Relaxed structures from a DFT study of ZnMe2 adsorbed on Ru(0001), with a quarter layer of O in hcp hollows (2×2)

They can include metastable forms and reference structures, such as a clean host or a free molecule. Learned potentials proposed many of the starting structures, and made any amorphous part.

A slab (C2H6O4Ru64Zn), relaxed in rev-vdW-DF2 with the first 32 atoms held:
77
Lattice="10.8452 0 0 -5.4226 9.3922 0 0 0 28.1484" pbc="T T F"
Ru 0 1.565 5.027
Ru 2.711 1.565 5.027
Ru 5.423 1.565 5.027
Ru 8.134 1.565 5.027
Ru -1.356 3.914 5.027
Ru 1.356 3.914 5.027
Ru 4.066 3.914 5.027
Ru 6.779 3.914 5.027
Ru -2.711 6.262 5.027
Ru 0 6.262 5.027
Ru 2.711 6.262 5.027
Ru 5.423 6.262 5.027
Ru -4.066 8.609 5.027
Ru -1.356 8.609 5.027
Ru 1.356 8.609 5.027
Ru 4.066 8.609 5.027
Ru 1.356 0.783 7.164
Ru 4.066 0.783 7.164
Ru 6.779 0.783 7.164
Ru 9.49 0.783 7.164
Ru 0 3.131 7.164
Ru 2.711 3.131 7.164
Ru 5.423 3.131 7.164
Ru 8.134 3.131 7.164
Ru -1.356 5.479 7.164
Ru 1.356 5.479 7.164
Ru 4.066 5.479 7.164
Ru 6.779 5.479 7.164
Ru -2.711 7.827 7.164
Ru 0 7.827 7.164
Ru 2.711 7.827 7.164
Ru 5.423 7.827 7.164
Ru 2.715 1.549 9.317
Ru 8.138 1.539 9.316
Ru 0.005 1.56 9.263
Ru 5.431 1.561 9.266
Ru -1.332 3.921 9.317
Ru 1.341 3.922 9.304
Ru 4.083 3.918 9.316
Ru 6.76 3.924 9.318
Ru 0.005 6.237 9.317
Ru 5.428 6.237 9.322
Ru -2.711 6.261 9.256
Ru 2.719 6.26 9.262
Ru -4.043 8.617 9.323
Ru -1.374 8.621 9.318
Ru 1.38 8.62 9.316
Ru 4.048 8.621 9.316
Ru 8.138 3.13 11.335
Ru 0.003 7.824 11.334
Ru 5.422 7.827 11.332
Ru 1.434 0.73 11.417
Ru 3.997 0.73 11.415
Ru 6.868 0.731 11.418
Ru 9.416 0.742 11.421
Ru 2.718 3.127 11.386
Ru -0.009 3.198 11.421
Ru 5.434 3.218 11.415
Ru -1.3 5.447 11.413
Ru 4.152 5.438 11.417
Ru 6.705 5.435 11.419
Ru 1.293 5.454 11.421
Ru -2.709 7.913 11.419
Ru 2.71 7.912 11.421
O 5.443 1.554 12.545
O 0.008 1.535 12.569
O -2.734 6.275 12.573
O 2.742 6.27 12.569
C 2.803 3.078 13.523
Zn -0.088 4.748 13.651
H 1.918 2.55 13.909
H 3.707 2.556 13.869
H 2.819 4.109 13.909
C -0.074 4.74 15.597
H -0.048 3.702 15.955
H -0.977 5.238 15.974
H 0.817 5.273 15.955

A slab (C2H6O4Ru64Zn), relaxed in vdW-DF2 with the first 32 atoms held:
77
Lattice="11.1785 0 0 -5.5893 9.6809 0 0 0 29.0136" pbc="T T F"
Ru 0 1.613 5.181
Ru 2.795 1.613 5.181
Ru 5.589 1.613 5.181
Ru 8.384 1.613 5.181
Ru -1.398 4.034 5.181
Ru 1.398 4.034 5.181
Ru 4.191 4.034 5.181
Ru 6.987 4.034 5.181
Ru -2.795 6.455 5.181
Ru 0 6.455 5.181
Ru 2.795 6.455 5.181
Ru 5.589 6.455 5.181
Ru -4.191 8.874 5.181
Ru -1.398 8.874 5.181
Ru 1.398 8.874 5.181
Ru 4.191 8.874 5.181
Ru 1.398 0.807 7.384
Ru 4.191 0.807 7.384
Ru 6.987 0.807 7.384
Ru 9.782 0.807 7.384
Ru 0 3.227 7.384
Ru 2.795 3.227 7.384
Ru 5.589 3.227 7.384
Ru 8.384 3.227 7.384
Ru -1.398 5.647 7.384
Ru 1.398 5.647 7.384
Ru 4.191 5.647 7.384
Ru 6.987 5.647 7.384
Ru -2.795 8.068 7.384
Ru 0 8.068 7.384
Ru 2.795 8.068 7.384
Ru 5.589 8.068 7.384
Ru 0.005 1.609 9.541
Ru 5.597 1.609 9.541
Ru -2.794 6.454 9.531
Ru 2.801 6.452 9.54
Ru 2.799 1.597 9.61
Ru 8.387 1.581 9.605
Ru -1.368 4.045 9.607
Ru 1.382 4.043 9.596
Ru 4.209 4.039 9.61
Ru 6.963 4.047 9.605
Ru 0.005 6.423 9.607
Ru 5.595 6.424 9.61
Ru -4.163 8.884 9.61
Ru -1.421 8.888 9.605
Ru 1.427 8.888 9.605
Ru 4.167 8.889 9.604
Ru 2.803 3.223 11.747
Ru 8.386 3.226 11.672
Ru 0.003 8.066 11.672
Ru 5.588 8.068 11.67
Ru 1.49 0.741 11.771
Ru 4.11 0.742 11.767
Ru 7.09 0.747 11.775
Ru 9.693 0.757 11.775
Ru -0.012 3.31 11.776
Ru 5.604 3.33 11.767
Ru -1.329 5.608 11.772
Ru 1.319 5.616 11.776
Ru 4.295 5.6 11.771
Ru 6.901 5.596 11.772
Ru -2.793 8.167 11.772
Ru 2.794 8.169 11.775
O 0.009 1.582 12.908
O 5.61 1.602 12.886
O -2.821 6.469 12.919
O 2.826 6.462 12.908
C 2.889 3.173 13.944
Zn -0.13 4.914 14.097
H 2.008 2.647 14.318
H 3.789 2.654 14.271
H 2.902 4.198 14.318
C -0.072 4.879 16.085
H -0.058 3.841 16.415
H 0.834 5.387 16.416
H -0.952 5.387 16.477
